Relaxed structures from a DFT study of Ru on Si's site in SiC (P63mc)

They can include metastable forms and reference structures, such as a clean host or a free molecule. Learned potentials proposed many of the starting structures, and made any amorphous part.

A periodic cell (C48RuSi47, charge -2, atomic moments summing to 1.2 μB), relaxed in r2SCAN:
96
Lattice="0 0 10.0772 9.2335 5.3309 0 0 10.6619 0" pbc="T T T"
Si 3.078 5.333 -0.001
Si 6.157 10.661 -0.001
C 1.541 2.675 1.892
C 4.614 2.664 1.885
C 0 5.333 1.885
C 3.078 5.331 1.891
C 6.146 5.329 1.891
C 1.546 7.99 1.891
C 4.619 7.996 1.885
C 7.692 8.006 1.891
C 3.087 10.66 1.891
C 6.156 10.662 1.891
C 7.689 13.32 1.891
C 0.001 0 2.001
Si 3.071 1.774 2.512
Si 1.538 4.444 2.514
Si 4.614 4.442 2.513
Si 7.7 4.446 2.51
Si 3.078 7.106 2.513
Si 6.159 7.105 2.511
Si 9.231 7.1 2.511
Si 1.531 9.776 2.511
Si 4.617 9.773 2.514
Si 7.693 9.775 2.513
Si 6.153 12.437 2.513
Si 9.232 12.444 2.511
C 3.073 1.775 4.411
C 1.537 4.45 4.41
C 4.61 4.437 4.409
C 7.684 4.437 4.43
C 0 7.111 4.411
C 3.086 7.104 4.41
C 6.158 7.107 4.411
C 9.231 7.118 4.431
C 1.547 9.767 4.431
C 4.622 9.769 4.41
C 7.694 9.783 4.41
C 6.147 12.436 4.409
Si 1.535 2.672 5.037
Si 4.611 2.662 5.039
Si 0 5.337 5.04
Si 3.078 5.33 5.038
Si 6.152 5.326 5.037
Si 1.547 7.995 5.038
Si 4.622 7.994 5.039
Si 7.697 8.004 5.038
Si 3.082 10.655 5.037
Si 6.155 10.663 5.038
Si 7.688 13.327 5.037
Si 0 0 5.055
C 1.542 2.681 6.914
C 4.615 2.665 6.926
C 0.001 5.334 6.926
C 3.079 5.331 6.922
C 6.143 5.327 6.915
C 1.551 7.986 6.915
C 4.619 7.996 6.926
C 7.692 8.012 6.915
C 3.092 10.657 6.914
C 6.157 10.663 6.922
C 7.685 13.318 6.914
C 0.001 0 6.967
Si 1.572 0.908 7.567
Si 0.001 3.554 7.561
Si 3.079 3.558 7.568
Si 6.159 3.555 7.56
Si 1.544 6.217 7.569
Si 4.615 6.22 7.569
Si 7.666 6.238 7.568
Si 0.002 8.85 7.568
Si 3.078 8.886 7.561
Si 6.156 8.89 7.569
Si 4.621 11.549 7.568
Si 7.694 11.549 7.569
C 1.714 0.99 9.399
C 7.521 6.319 9.399
C -0.001 8.685 9.4
C 0.001 3.56 9.451
C 3.094 3.579 9.456
C 6.152 3.552 9.45
C 1.552 6.193 9.456
C 4.589 6.223 9.458
C 3.084 8.883 9.451
C 6.139 8.909 9.457
C 7.683 11.525 9.458
C 4.647 11.552 9.456
Ru 0.002 0 10.027
Si 1.547 2.67 10.073
Si 4.615 2.665 10.068
Si -0.001 5.331 10.068
Si 6.151 5.336 10.073
Si 1.538 7.989 10.074
Si 4.616 7.997 10.068
Si 7.688 8 10.073
Si 3.085 10.667 10.073
Si 7.696 13.321 10.074

A periodic cell (C48RuSi47), relaxed in r2SCAN:
96
Lattice="0 0 10.0772 9.2335 5.3309 0 0 10.6619 0" pbc="T T T"
Si 1.548 2.691 0.004
Si 6.124 5.328 0.004
Si 1.557 7.971 0.004
Si 7.681 8.025 0.004
Si 3.104 10.656 0.004
Si 7.676 13.302 0.004
C 1.536 2.671 1.89
C 4.612 2.663 1.884
C 3.076 5.329 1.885
C 6.149 5.327 1.89
C 1.542 7.992 1.889
C 4.617 7.993 1.883
C 7.692 8.001 1.89
C 3.081 10.657 1.889
C 6.152 10.661 1.885
C 9.231 10.664 1.883
C 7.687 13.323 1.89
C 9.231 5.33 1.973
Si 3.072 1.774 2.515
Si 1.535 4.447 2.517
Si 4.609 4.438 2.518
Si 7.68 4.434 2.534
Si 3.079 7.103 2.517
Si 6.154 7.105 2.516
Si 9.23 7.121 2.532
Si 1.547 9.765 2.532
Si 4.618 9.768 2.517
Si 7.69 9.778 2.517
Si 6.148 12.434 2.518
Si 9.23 12.439 2.516
C 3.073 1.775 4.409
C 1.534 4.447 4.409
C 4.609 4.437 4.409
C 7.685 4.437 4.429
C 3.079 7.103 4.408
C 6.154 7.106 4.41
C 9.23 7.114 4.428
C 1.542 9.768 4.428
C 4.617 9.768 4.409
C 7.69 9.778 4.408
C 6.147 12.436 4.409
C 9.23 12.439 4.41
Si 1.538 2.672 5.033
Si 4.611 2.663 5.036
Si 3.075 5.329 5.034
Si 6.145 5.328 5.034
Si 9.231 5.33 5.042
Si 1.542 7.989 5.033
Si 4.616 7.993 5.035
Si 7.69 8.003 5.033
Si 3.082 10.659 5.033
Si 6.152 10.661 5.034
Si 9.23 10.663 5.035
Si 7.686 13.32 5.034
C 1.539 2.675 6.915
C 4.614 2.664 6.923
C 3.074 5.329 6.919
C 6.142 5.327 6.916
C 9.229 5.329 6.949
C 1.543 7.987 6.915
C 4.614 7.994 6.923
C 7.688 8.006 6.915
C 3.086 10.657 6.915
C 6.152 10.661 6.919
C 9.23 10.661 6.923
C 7.684 13.318 6.916
Si 1.559 0.9 7.534
Si 7.67 6.232 7.536
Si 9.232 14.188 7.536
Si 3.079 3.556 7.553
Si 6.154 3.553 7.554
Si 1.539 6.214 7.553
Si 4.609 6.218 7.553
Si 3.076 8.883 7.553
Si 6.151 8.888 7.553
Si 9.231 8.885 7.552
Si 7.69 11.544 7.553
Si 4.619 11.55 7.553
C 1.637 0.945 9.412
C -0.001 3.556 9.449
C 3.088 3.563 9.447
C 1.543 6.202 9.447
C 4.598 6.222 9.448
C 7.589 6.28 9.414
C -0.001 8.765 9.414
C 3.079 8.883 9.449
C 6.142 8.898 9.447
C 7.688 11.532 9.448
C 4.629 11.553 9.447
C 6.154 3.553 9.452
Ru 9.231 5.329 10.038
Si 4.614 2.664 10.074
Si 3.076 5.33 10.075
Si 4.614 7.994 10.072
Si 6.154 10.661 10.076
Si 9.231 10.661 10.072

A periodic cell (C48RuSi47, charge +2, atomic moments summing to 1.7 μB), relaxed in r2SCAN:
96
Lattice="0 0 10.0772 9.2335 5.3309 0 0 10.6619 0" pbc="T T T"
Si 1.542 2.722 0.021
Si 4.613 2.663 0.006
Si 0.001 5.339 0.005
Si 3.08 5.332 0.007
Si 6.106 5.308 0.019
Si 1.589 7.964 0.019
Si 4.624 7.993 0.005
Si 7.691 8.055 0.019
Si 3.129 10.636 0.021
Si 6.159 10.662 0.007
Si 7.651 13.296 0.019
C 0 0.001 1.927
C 1.543 2.671 1.893
C 4.616 2.665 1.888
C 0 5.333 1.888
C 3.078 5.331 1.888
C 6.149 5.332 1.892
C 1.543 7.991 1.892
C 4.618 7.996 1.888
C 7.691 8.003 1.892
C 3.084 10.663 1.893
C 6.155 10.662 1.888
C 7.692 13.321 1.892
Si 3.083 1.781 2.526
Si 4.605 4.438 2.528
Si 7.648 4.416 2.536
Si 1.539 4.454 2.527
Si -0.001 7.102 2.525
Si 3.088 7.1 2.528
Si 6.149 7.11 2.525
Si 9.232 7.161 2.535
Si 1.584 9.746 2.535
Si 4.626 9.768 2.527
Si 7.693 9.786 2.528
Si 6.146 12.432 2.527
C -0.001 1.778 4.417
C 3.078 1.777 4.414
C 1.538 4.445 4.415
C 4.615 4.441 4.415
C 7.693 4.442 4.418
C -0.001 7.107 4.413
C 3.08 7.106 4.416
C 6.154 7.108 4.413
C 1.539 9.774 4.417
C 4.618 9.773 4.415
C 7.693 9.777 4.415
C 6.153 12.438 4.415
Si -0.001 0 5.029
Si 1.546 2.672 5.031
Si 4.618 2.666 5.039
Si 0 5.33 5.038
Si 3.078 5.33 5.039
Si 6.147 5.334 5.032
Si 1.541 7.987 5.03
Si 4.616 7.997 5.038
Si 7.686 8.003 5.03
Si 3.087 10.666 5.032
Si 6.154 10.663 5.039
Si 7.693 13.318 5.032
C -0.001 0 6.934
C 1.538 2.672 6.924
C 4.615 2.665 6.925
C 0.001 5.332 6.924
C 3.078 5.331 6.925
C 6.149 5.327 6.924
C 1.546 7.994 6.922
C 4.618 7.996 6.925
C 7.695 8.004 6.922
C 3.083 10.659 6.924
C 6.155 10.663 6.925
C 7.689 13.324 6.924
Si 1.555 0.898 7.503
Si 3.083 3.558 7.55
Si 6.151 3.551 7.55
Si 1.541 6.214 7.549
Si 4.611 6.222 7.55
Si 7.678 6.23 7.504
Si 0.002 8.866 7.504
Si 6.152 8.89 7.549
Si 7.694 11.544 7.549
Si 4.623 11.553 7.55
Si 0.001 3.561 7.55
Si 3.085 8.882 7.55
C 1.6 0.924 9.431
C 0.002 3.561 9.448
C 3.083 3.555 9.447
C 6.153 3.552 9.449
C 1.542 6.215 9.445
C 4.61 6.223 9.447
C 7.627 6.262 9.431
C 0.004 8.807 9.43
C 3.085 8.882 9.448
C 6.152 8.89 9.445
C 7.695 11.542 9.447
C 4.62 11.554 9.447
Ru 9.231 5.33 10.049

A periodic cell (C48RuSi47, charge -4, atomic moments summing to 1.2 μB), relaxed in r2SCAN:
96
Lattice="0 0 10.0772 9.2335 5.3309 0 0 10.6619 0" pbc="T T T"
Si 6.215 5.32 0.003
Si 7.715 13.386 0.003
Ru 9.212 5.325 0.065
C 1.551 2.68 1.895
C 4.619 2.667 1.885
C 0.003 5.331 1.886
C 3.078 5.335 1.89
C 6.14 5.337 1.896
C 1.543 7.987 1.891
C 4.619 8 1.884
C 7.69 8.004 1.892
C 3.095 10.666 1.894
C 6.157 10.661 1.891
C 7.693 13.31 1.897
C 0.016 10.669 2.123
Si 7.716 4.455 2.446
Si 0.005 1.763 2.501
Si 3.072 1.775 2.514
Si 1.542 4.441 2.505
Si 4.616 4.449 2.511
Si 3.077 7.108 2.507
Si 6.156 7.102 2.51
Si 1.53 9.783 2.503
Si 4.616 9.777 2.506
Si 7.692 9.772 2.508
Si 6.161 12.436 2.511
Si 9.229 12.442 2.512
C 3.065 1.769 4.417
C 4.599 4.432 4.408
C 7.662 4.424 4.408
C 1.532 4.452 4.409
C 3.087 7.1 4.407
C 6.16 7.102 4.413
C 9.229 7.136 4.426
C 1.561 9.756 4.427
C 4.624 9.764 4.409
C 7.693 9.785 4.407
C 6.138 12.429 4.408
C 9.23 12.446 4.415
Si 1.524 2.674 5.042
Si 4.606 2.659 5.042
Si 3.075 5.328 5.04
Si 6.154 5.31 5.035
Si 9.224 5.326 5.005
Si 1.552 8 5.04
Si 4.626 7.989 5.041
Si 7.704 8.005 5.041
Si 3.078 10.644 5.042
Si 6.154 10.661 5.04
Si 9.232 10.674 5.043
Si 7.675 13.338 5.035
C 1.535 2.678 6.914
C 4.61 2.661 6.926
C 0 5.344 6.93
C 3.077 5.329 6.926
C 6.14 5.325 6.908
C 9.232 5.331 6.908
C 1.553 7.991 6.91
C 4.627 7.99 6.928
C 7.697 8.013 6.91
C 3.088 10.651 6.914
C 6.156 10.662 6.927
C 7.683 13.319 6.908
Si 3.071 3.548 7.579
Si -0.001 3.556 7.557
Si 6.155 3.554 7.553
Si 1.544 6.229 7.577
Si 4.622 6.215 7.583
Si 7.68 6.228 7.562
Si 0 8.87 7.564
Si 3.079 8.882 7.558
Si 6.165 8.883 7.577
Si 4.61 11.545 7.579
Si 1.554 11.558 7.582
Si 7.695 11.559 7.584
C 1.718 0.992 9.38
C 6.138 3.544 9.438
C 0.001 3.568 9.447
C 7.519 6.322 9.362
C 0.001 8.685 9.365
C 3.091 8.879 9.447
C 3.083 3.582 9.465
C 1.555 6.202 9.462
C 4.602 6.213 9.469
C 6.15 8.909 9.461
C 4.644 11.542 9.465
C 7.682 11.543 9.469
Si 1.532 2.644 10.072
Si 4.609 2.662 10.062
Si 3.081 5.337 10.075
Si 1.522 8.016 10.067
Si 4.622 7.992 10.066
Si 7.704 7.972 10.068
Si 3.058 10.667 10.072
Si 6.163 10.663 10.076
Si 9.23 10.67 10.066

A periodic cell (C48RuSi47, charge -3, atomic moments summing to 1.7 μB), relaxed in r2SCAN:
96
Lattice="0 0 10.0772 9.2335 5.3309 0 0 10.6619 0" pbc="T T T"
Ru 0.013 0.011 0.078
C 1.544 2.677 1.893
C 4.614 2.664 1.884
C 0.001 5.334 1.884
C 3.078 5.332 1.889
C 6.145 5.329 1.89
C 1.547 7.987 1.891
C 4.619 7.996 1.884
C 7.69 8.009 1.892
C 3.09 10.66 1.892
C 6.156 10.662 1.889
C 7.688 13.319 1.89
C 9.232 5.33 2.12
Si 3.069 1.772 2.51
Si 1.539 4.442 2.511
Si 4.614 4.442 2.51
Si 7.696 4.444 2.514
Si -0.001 7.115 2.509
Si 3.077 7.107 2.51
Si 6.161 7.104 2.509
Si 9.23 7.102 2.509
Si 1.532 9.774 2.51
Si 4.616 9.774 2.511
Si 7.693 9.774 2.51
Si 6.154 12.438 2.51
C 3.07 1.773 4.411
C 4.606 4.435 4.406
C 7.67 4.429 4.431
C 1.536 4.453 4.408
C -0.001 7.114 4.411
C 3.087 7.102 4.408
C 6.16 7.104 4.411
C 9.231 7.133 4.428
C 1.559 9.759 4.428
C 4.625 9.767 4.409
C 7.694 9.785 4.408
C 6.144 12.434 4.406
Si 0 0 5.02
Si 1.529 2.674 5.038
Si 4.608 2.661 5.038
Si 0 5.34 5.039
Si 3.077 5.33 5.037
Si 6.151 5.319 5.039
Si 1.551 7.999 5.04
Si 4.624 7.992 5.039
Si 7.703 8.005 5.04
Si 3.08 10.649 5.038
Si 6.155 10.662 5.037
Si 7.682 13.33 5.039
C 1.538 2.681 6.911
C 4.612 2.663 6.925
C -0.001 5.337 6.926
C 3.077 5.331 6.922
C 6.141 5.324 6.911
C 9.231 5.33 6.919
C 1.552 7.987 6.912
C 4.622 7.993 6.926
C 7.693 8.012 6.912
C 3.091 10.653 6.911
C 6.155 10.662 6.923
C 7.682 13.318 6.911
Si 1.556 0.897 7.562
Si 0.001 3.553 7.557
Si 3.074 3.553 7.571
Si 6.157 3.555 7.556
Si 1.541 6.224 7.572
Si 4.619 6.218 7.572
Si 7.68 6.229 7.561
Si 0.001 8.868 7.561
Si 3.078 8.886 7.558
Si 6.16 8.884 7.572
Si 4.614 11.547 7.572
Si 7.695 11.553 7.571
C 1.704 0.983 9.378
C 0.002 3.564 9.448
C 6.15 3.551 9.448
C 7.542 6.304 9.378
C 3.088 8.882 9.448
C 9.231 14.043 9.379
C 3.089 3.577 9.459
C 1.553 6.202 9.459
C 4.594 6.221 9.459
C 6.147 8.906 9.459
C 4.643 11.549 9.458
C 7.684 11.531 9.459
Si 1.537 2.651 10.071
Si 4.612 2.664 10.067
Si 0.001 5.334 10.067
Si 3.078 5.334 10.075
Si 6.171 5.338 10.068
Si 1.525 8.011 10.07
Si 4.619 7.996 10.067
Si 7.7 7.977 10.071
Si 3.066 10.668 10.071
Si 6.159 10.661 10.075
Si 7.708 13.338 10.068

A periodic cell (C48RuSi47, charge -1, atomic moments summing to 0.6 μB), relaxed in r2SCAN:
96
Lattice="0 0 10.0772 9.2335 5.3309 0 0 10.6619 0" pbc="T T T"
Si 1.561 2.688 0.005
Si 3.079 5.34 0
Si 6.141 5.326 0.002
Si 1.542 7.979 0.001
Si 7.683 8.008 0
Si 3.108 10.672 0.004
Si 6.162 10.657 0
Si 7.683 13.315 0.003
C 1.544 2.677 1.894
C 4.616 2.665 1.884
C 0.001 5.333 1.886
C 3.078 5.335 1.889
C 6.149 5.329 1.891
C 1.543 7.997 1.891
C 4.619 7.997 1.886
C 7.698 7.999 1.891
C 3.09 10.661 1.894
C 6.159 10.66 1.889
C 7.689 13.322 1.892
C 0.009 0.004 1.976
Si 0.006 1.777 2.526
Si 3.075 1.776 2.516
Si 1.54 4.447 2.518
Si 4.613 4.442 2.516
Si 7.699 4.444 2.509
Si 3.079 7.108 2.517
Si 6.157 7.104 2.514
Si 1.542 9.778 2.527
Si 4.62 9.772 2.518
Si 7.695 9.774 2.517
Si 6.153 12.436 2.517
Si 9.23 12.442 2.514
C -0.001 1.784 4.431
C 3.074 1.775 4.412
C 1.536 4.449 4.411
C 4.609 4.438 4.41
C 7.686 4.438 4.426
C 3.079 7.107 4.411
C 6.154 7.106 4.411
C 1.544 9.77 4.431
C 4.62 9.769 4.411
C 7.694 9.776 4.411
C 6.147 12.435 4.41
C 9.231 12.439 4.412
Si 1.538 2.672 5.037
Si 4.612 2.663 5.038
Si 3.077 5.332 5.036
Si 6.15 5.325 5.034
Si 1.541 7.994 5.038
Si 4.618 7.994 5.039
Si 7.694 8 5.037
Si 3.083 10.658 5.037
Si 6.156 10.661 5.036
Si 9.232 10.665 5.039
Si 7.687 13.325 5.034
Si 9.232 5.33 5.053
C 1.541 2.68 6.915
C 4.613 2.664 6.925
C 3.076 5.332 6.921
C 6.14 5.325 6.914
C 1.544 7.988 6.919
C 4.614 7.996 6.927
C 7.689 8.005 6.918
C 3.091 10.657 6.916
C 6.155 10.66 6.921
C 9.231 10.661 6.926
C 7.681 13.317 6.914
C 0.003 0.002 6.965
Si 1.574 0.91 7.559
Si -0.001 3.551 7.56
Si 3.079 3.56 7.563
Si 6.154 3.553 7.557
Si 1.539 6.216 7.56
Si 4.612 6.219 7.564
Si 7.665 6.229 7.551
Si 3.075 8.886 7.561
Si 6.153 8.887 7.561
Si 4.622 11.549 7.562
Si 7.691 11.546 7.564
Si 9.226 14.185 7.553
C 1.708 0.989 9.409
C 6.15 3.55 9.45
C 7.558 6.276 9.41
C 9.211 14.065 9.41
C 0.002 3.553 9.455
C 3.093 3.583 9.453
C 1.542 6.203 9.451
C 4.595 6.225 9.455
C 3.078 8.887 9.455
C 6.143 8.897 9.452
C 4.647 11.549 9.453
C 7.687 11.528 9.455
Ru 0.021 10.672 10.005
Si 4.615 2.665 10.07
Si 4.612 7.994 10.073
Si 9.229 10.66 10.073

A periodic cell (C48RuSi47, charge +1, atomic moments summing to 0.9 μB), relaxed in r2SCAN:
96
Lattice="0 0 10.0772 9.2335 5.3309 0 0 10.6619 0" pbc="T T T"
Si 1.546 2.701 0.013
Si 4.612 2.665 0
Si 0.002 5.335 0.003
Si 3.083 5.329 0.004
Si 6.122 5.32 0.01
Si 1.585 7.961 0.017
Si 4.621 7.997 0.002
Si 7.685 8.052 0.017
Si 3.108 10.653 0.011
Si 6.153 10.667 0.003
Si 7.664 13.303 0.012
C 1.538 2.669 1.89
C 4.614 2.664 1.885
C 3.075 5.33 1.887
C 6.145 5.329 1.89
C 1.543 7.994 1.896
C 4.617 7.995 1.887
C 7.693 8 1.896
C 3.081 10.661 1.888
C 6.154 10.661 1.887
C 9.231 10.663 1.888
C 7.688 13.319 1.891
C 9.213 15.975 1.951
Si 0 1.801 2.529
Si 3.077 1.778 2.518
Si 1.536 4.449 2.522
Si 4.604 4.438 2.522
Si 7.652 4.419 2.544
Si 3.082 7.102 2.526
Si 6.15 7.107 2.522
Si 1.563 9.761 2.532
Si 4.62 9.769 2.522
Si 7.691 9.781 2.526
Si 6.145 12.432 2.524
Si 9.231 12.435 2.523
C 3.074 1.775 4.409
C 1.533 4.445 4.411
C 4.608 4.438 4.412
C 7.682 4.435 4.43
C 3.075 7.104 4.416
C 6.15 7.104 4.413
C 9.227 7.106 4.419
C 1.536 9.769 4.421
C 4.617 9.769 4.411
C 7.69 9.773 4.415
C 6.149 12.434 4.413
C 9.229 12.437 4.415
Si 1.54 2.67 5.027
Si 4.613 2.663 5.036
Si 3.073 5.328 5.037
Si 6.141 5.328 5.036
Si 9.226 5.326 5.035
Si 1.537 7.989 5.036
Si 4.613 7.995 5.038
Si 7.685 7.998 5.034
Si 3.083 10.661 5.028
Si 6.152 10.66 5.038
Si 9.23 10.66 5.039
Si 7.687 13.316 5.038
C 1.537 2.675 6.912
C 4.615 2.665 6.923
C 3.076 5.33 6.923
C 6.143 5.326 6.923
C 9.229 5.329 6.941
C 1.54 7.992 6.927
C 4.614 7.995 6.926
C 7.69 8.001 6.924
C 3.086 10.656 6.912
C 6.153 10.661 6.924
C 9.231 10.66 6.926
C 7.687 13.32 6.926
Si 1.559 0.899 7.508
Si 3.079 3.555 7.548
Si 7.672 6.225 7.524
Si 4.618 11.552 7.548
Si 9.229 14.195 7.529
Si 0 3.555 7.553
Si 6.151 3.551 7.553
Si 1.539 6.212 7.554
Si 4.609 6.221 7.553
Si 3.079 8.885 7.553
Si 6.149 8.889 7.553
Si 7.692 11.543 7.555
C 1.605 0.934 9.401
C 3.084 3.557 9.445
C 1.548 6.204 9.448
C 4.609 6.225 9.45
C 7.617 6.29 9.43
C 0.018 8.781 9.438
C 6.145 8.901 9.448
C 4.619 11.557 9.445
C 0.004 3.56 9.451
C 6.155 3.555 9.451
C 3.085 8.888 9.451
C 7.694 11.539 9.451
Ru 9.224 5.325 10.046

A periodic cell (C48RuSi47, charge -2, atomic moments summing to 1.2 μB), relaxed in r2SCAN:
96
Lattice="0 0 10.0772 9.2335 5.3309 0 0 10.6619 0" pbc="T T T"
Si 1.543 2.668 0.015
Si 4.621 2.673 0.003
Si 0.002 5.318 0.005
Si 3.087 5.33 0.003
Si 6.161 5.334 0.005
Si 9.228 5.331 0.001
Si 1.534 7.992 0.001
Si 4.615 8.003 0.006
Si 7.691 7.992 0
Si 3.067 10.669 0.005
Si 6.15 10.661 0.001
Si 7.699 13.323 0.006
C 1.69 2.754 1.838
C 7.564 8.045 1.825
C 9.208 15.854 1.828
C 0.002 5.324 1.891
C 6.147 5.325 1.887
C 3.092 5.356 1.886
C 1.54 7.974 1.886
C 4.593 8.004 1.889
C 3.073 10.666 1.892
C 6.137 10.674 1.886
C 4.645 13.326 1.886
C 7.689 13.303 1.889
Ru 0.002 1.778 2.511
Si 3.091 1.796 2.516
Si 1.561 4.444 2.517
Si 4.614 4.441 2.51
Si 3.077 7.113 2.513
Si 6.153 7.107 2.514
Si 1.525 9.759 2.509
Si 4.606 9.773 2.514
Si 7.676 9.769 2.509
Si 6.159 12.435 2.513
Si 9.227 12.43 2.514
Si 7.692 15.101 2.515
C 3.08 1.78 4.416
C 1.543 4.443 4.416
C 4.616 4.441 4.41
C -0.001 7.103 4.412
C 3.077 7.111 4.41
C 6.149 7.109 4.413
C 1.532 9.771 4.41
C 4.612 9.775 4.412
C 7.69 9.768 4.41
C 6.158 12.436 4.41
C 7.692 15.097 4.413
C 0 1.776 4.603
Si 0.001 5.32 5.031
Si 3.077 5.332 5.032
Si 6.162 5.334 5.029
Si 1.538 7.997 5.03
Si 4.618 7.997 5.032
Si 3.069 10.667 5.031
Si 6.157 10.659 5.03
Si 4.617 13.325 5.032
Si 7.696 13.327 5.032
Si 1.527 2.658 5.055
Si 9.227 5.345 5.053
Si 7.705 7.982 5.052
C 0 5.327 6.922
C 3.085 5.335 6.92
C 6.155 5.33 6.92
C 1.54 7.989 6.92
C 4.61 8.001 6.921
C 7.677 8.008 6.95
C 3.075 10.663 6.922
C 6.151 10.666 6.919
C 4.624 13.33 6.92
C 7.695 13.319 6.922
C 1.56 2.677 6.951
C 0.001 10.639 6.95
Si 1.537 0.892 7.565
Si 0.003 3.55 7.564
Si 3.092 3.561 7.564
Si 1.542 6.213 7.554
Si 4.621 6.225 7.556
Si 7.696 6.22 7.558
Si 0.002 8.872 7.563
Si 3.073 8.887 7.557
Si 6.146 8.892 7.562
Si 7.695 11.544 7.557
Si 4.614 11.555 7.554
Si 6.163 14.216 7.556
C 0.003 3.555 9.449
C 3.103 3.568 9.436
C 1.544 6.213 9.45
C 4.623 6.228 9.45
C 7.689 6.216 9.441
C 0.003 8.861 9.437
C 6.137 8.899 9.437
C 6.166 14.217 9.45
C 1.542 0.89 9.45
C 3.072 8.889 9.452
C 7.696 11.543 9.452
C 4.614 11.557 9.45

A periodic cell (C48RuSi47), relaxed in r2SCAN:
96
Lattice="0 0 10.0772 9.2335 5.3309 0 0 10.6619 0" pbc="T T T"
Si 0 5.328 0
Si 6.157 5.331 0.001
Si 3.075 10.663 0
C 1.623 2.714 1.853
C 0 5.331 1.889
C 3.091 5.34 1.885
C 6.155 5.33 1.891
C 1.542 7.978 1.884
C 4.599 8.002 1.885
C 7.603 8.047 1.852
C 3.077 10.661 1.888
C 6.141 10.674 1.884
C 4.631 13.333 1.884
C 7.691 13.308 1.885
C 9.231 15.89 1.852
Si 4.617 4.442 2.52
Si 1.55 4.467 2.523
Si 3.077 7.108 2.52
Si 6.126 7.106 2.522
Ru 9.232 7.108 2.517
Si 1.554 9.748 2.522
Si 4.612 9.773 2.518
Si 7.68 9.799 2.522
Si 3.105 12.436 2.522
Si 6.155 12.438 2.52
Si 9.231 12.435 2.519
Si 7.679 15.079 2.523
C 1.542 4.445 4.415
C 4.617 4.442 4.414
C 0 7.106 4.413
C 3.077 7.107 4.412
C 6.15 7.109 4.415
C 1.54 9.769 4.414
C 4.615 9.773 4.412
C 7.69 9.776 4.414
C 3.081 12.44 4.415
C 6.155 12.438 4.412
C 7.693 15.099 4.415
C 9.232 7.107 4.535
Si -0.001 5.33 5.038
Si 3.081 5.332 5.038
Si 6.157 5.331 5.038
Si 1.54 7.993 5.037
Si 4.613 7.997 5.037
Si 3.078 10.662 5.038
Si 6.153 10.663 5.037
Si 4.62 13.328 5.038
Si 7.694 13.323 5.037
Si 1.55 2.671 5.054
Si 7.683 8.003 5.054
Si 0.001 10.648 5.054
C 1.547 2.67 6.941
C 0.001 5.33 6.924
C 3.081 5.333 6.924
C 6.157 5.331 6.925
C 1.54 7.992 6.923
C 4.612 7.997 6.924
C 7.685 8.001 6.942
C 0 10.652 6.941
C 3.078 10.663 6.924
C 6.153 10.664 6.923
C 4.621 13.328 6.924
C 7.695 13.323 6.924
Si 0 3.555 7.557
Si 3.089 3.559 7.555
Si 1.541 6.217 7.555
Si 4.62 6.222 7.555
Si 7.694 6.218 7.557
Si 0.002 8.874 7.555
Si 3.076 8.886 7.555
Si 6.146 8.891 7.555
Si 1.541 11.549 7.557
Si 7.695 11.547 7.555
Si 4.617 11.552 7.555
Si 6.16 14.216 7.556
C 1.54 0.889 9.45
C 3.094 3.563 9.443
C 0.001 8.866 9.443
C 3.073 8.887 9.45
C 6.14 8.894 9.443
C 0 3.554 9.45
C 1.541 6.214 9.45
C 4.621 6.223 9.451
C 7.694 6.219 9.45
C 7.695 11.545 9.45
C 4.614 11.554 9.45
C 6.162 14.217 9.451
Si 1.55 2.672 10.051
Si 4.622 2.668 10.075
Si 3.083 5.334 10.075
Si 1.54 7.99 10.074
Si 4.61 7.999 10.075
Si 7.681 8.003 10.051
Si 6.151 10.666 10.074
Si 7.694 13.32 10.076
Si 9.232 15.978 10.051

A periodic cell (C48RuSi47, charge +2, atomic moments summing to 1.6 μB), relaxed in r2SCAN:
96
Lattice="0 0 10.0772 9.2335 5.3309 0 0 10.6619 0" pbc="T T T"
C 1.587 2.693 1.864
C 4.617 2.668 1.883
C 0 5.338 1.885
C 3.081 5.33 1.883
C 6.151 5.328 1.888
C 1.538 7.992 1.881
C 4.609 7.999 1.883
C 7.634 8.033 1.865
C 0.002 10.593 1.865
C 3.083 10.658 1.885
C 6.151 10.665 1.881
C 7.693 13.319 1.883
Si 4.61 4.438 2.527
Si 1.539 4.495 2.538
Si 3.078 7.108 2.527
Si 6.106 7.084 2.537
Ru 9.227 7.105 2.511
Si 1.586 9.742 2.537
Si 4.622 9.769 2.524
Si 7.69 9.83 2.537
Si 3.124 12.412 2.538
Si 6.156 12.438 2.527
Si 9.232 12.446 2.525
Si 7.65 15.073 2.538
C 1.54 4.448 4.418
C 4.615 4.441 4.415
C -0.001 7.108 4.415
C 3.077 7.107 4.414
C 6.147 7.106 4.418
C 1.544 9.768 4.417
C 4.617 9.772 4.415
C 7.692 9.781 4.417
C 3.083 12.436 4.418
C 6.154 12.438 4.414
C 7.688 15.098 4.418
C 9.232 7.107 4.465
Si 0 5.339 5.049
Si 3.086 5.337 5.047
Si 1.54 7.986 5.046
Si 4.606 8 5.046
Si 3.085 10.657 5.049
Si 6.147 10.668 5.046
Si 4.626 13.331 5.047
Si 7.693 13.316 5.046
Si 1.586 2.693 5.055
Si 6.148 5.326 5.05
Si 7.645 8.024 5.054
Si 0 10.605 5.054
C 0 0.001 6.928
C 1.538 2.664 6.929
C 0.001 5.334 6.928
C 3.078 5.332 6.928
C 6.153 5.329 6.928
C 1.541 7.996 6.928
C 4.615 7.996 6.928
C 7.696 7.995 6.928
C 3.081 10.661 6.928
C 6.156 10.664 6.928
C 4.619 13.326 6.928
C 7.694 13.326 6.928
Si 0.001 3.563 7.546
Si 7.687 6.214 7.547
Si 0.001 8.874 7.55
Si 6.147 8.89 7.549
Si 1.548 11.545 7.546
Si 3.089 3.559 7.55
Si 1.541 6.22 7.558
Si 4.616 6.221 7.558
Si 3.079 8.884 7.558
Si 4.619 11.551 7.558
Si 7.696 11.55 7.558
Si 6.157 14.214 7.558
C 0.001 3.558 9.445
C 7.692 6.217 9.446
C 6.15 8.888 9.45
C 1.544 11.548 9.445
C 3.085 3.558 9.451
C 1.54 6.22 9.452
C 4.617 6.22 9.453
C 0.001 8.878 9.45
C 3.078 8.886 9.451
C 7.696 11.55 9.451
C 4.618 11.55 9.452
C 6.157 14.215 9.453
Si 1.542 2.667 10.015
Si 7.691 7.999 10.016
Si 0.001 10.658 10.015
Si 0.001 5.339 10.07
Si 3.077 5.336 10.07
Si 6.147 5.326 10.071
Si 1.544 7.994 10.068
Si 4.611 7.993 10.069
Si 3.086 10.658 10.069
Si 6.157 10.668 10.069
Si 4.621 13.323 10.07
Si 7.689 13.323 10.07
